Relaxed structures from a DFT study of the aqueous oxidation of the Si-Si bond of SiH3-SiH3 (a cluster model of silicon) by H2O2; 3 further explicit waters, multistep oxidation

They can include metastable forms and fragments. Learned potentials proposed many of the starting structures.

The reactants' complex (14 H, 5 O and 2 Si atoms, singlet), relaxed in B3LYP-D4 in a continuum of water:
21
pbc="F F F"
Si -2.507 -1.103 1.475
Si -0.22 -1.628 1.541
O -0.837 -0.481 -1.917
O 0.174 -0.204 -2.91
O 2.412 -0.315 -1.415
O 1.827 1.852 0.231
O -0.845 1.84 -0.549
H -2.941 -0.739 0.102
H -2.795 0.04 2.382
H -3.309 -2.271 1.927
H 0.115 -2.672 0.538
H 0.128 -2.151 2.89
H 0.611 -0.427 1.281
H -0.904 0.387 -1.429
H 1.912 1.67 1.181
H 1.02 -0.301 -2.39
H 2.456 -1.114 -0.867
H 2.267 0.422 -0.778
H 2.356 2.651 0.078
H -1.014 2.614 -1.108
H 0.093 1.931 -0.263

The products' complex (14 H, 5 O and 2 Si atoms, singlet), relaxed in B3LYP-D4 in a continuum of water:
21
pbc="F F F"
Si -1.11 0.09 2.158
Si 0.58 -2.235 0.952
O -0.85 2.414 -0.988
O -0.56 -1.037 1.075
O 1.723 1.578 -0.455
O -1.399 -0.222 -1.63
O 1.289 -0.486 -2.233
H -1.451 -0.578 3.437
H -2.311 0.72 1.568
H -0.061 1.11 2.394
H 0.485 -3.126 2.134
H 1.932 -1.633 0.893
H 0.296 -2.991 -0.286
H -1.298 2.758 -0.2
H 0.305 -0.446 -2.148
H 1.851 1.192 0.424
H 0.071 2.203 -0.695
H -1.309 -0.643 -0.756
H 1.664 0.806 -1.07
H -1.325 0.742 -1.427
H 1.477 -0.218 -3.145

An intermediate (14 H, 5 O and 2 Si atoms, singlet), relaxed in B3LYP-D4 in a continuum of water:
21
pbc="F F F"
Si 1.65 -1.309 0.292
Si 1.845 -1.183 -2.043
O -1.237 -1.557 -0.418
O -0.32 -0.602 0.174
O -0.691 1.699 -1.021
O -1.902 2.566 0.981
O -1.556 0.436 2.208
H 0.991 -2.523 0.864
H 3.105 -1.77 0.508
H 1.734 -0.051 1.092
H 2.295 -2.494 -2.599
H 2.912 -0.2 -2.398
H 0.624 -0.786 -2.796
H -1.084 -2.358 0.118
H -1.248 1.595 -1.808
H -1.409 2.295 0.08
H -0.532 0.767 -0.66
H -1.419 3.311 1.38
H -1.768 1.704 1.605
H -0.954 0.503 2.966
H -1.037 -0.043 1.475

An intermediate (14 H, 5 O and 2 Si atoms, singlet), relaxed in B3LYP-D4 in a continuum of water:
21
pbc="F F F"
Si -2.173 -0.285 2.084
Si -0.891 -1.778 0.805
O 1.253 0.16 1.52
O 0.477 -0.254 0.367
O 2.106 -0.484 -1.648
O 1.153 1.552 -2.706
O -0.398 1.924 -0.789
H -1.66 1.107 2.198
H -3.548 -0.195 1.508
H -2.344 -0.805 3.473
H -1.855 -2.964 1.006
H 0.296 -2.401 1.467
H -0.982 -1.716 -0.685
H 1.588 -0.689 1.866
H -0.133 1.097 -0.268
H 1.521 -0.467 -0.815
H 3.02 -0.38 -1.341
H 1.654 0.69 -2.315
H 0.453 1.797 -1.945
H 1.798 2.279 -2.772
H -1.335 1.812 -1.012
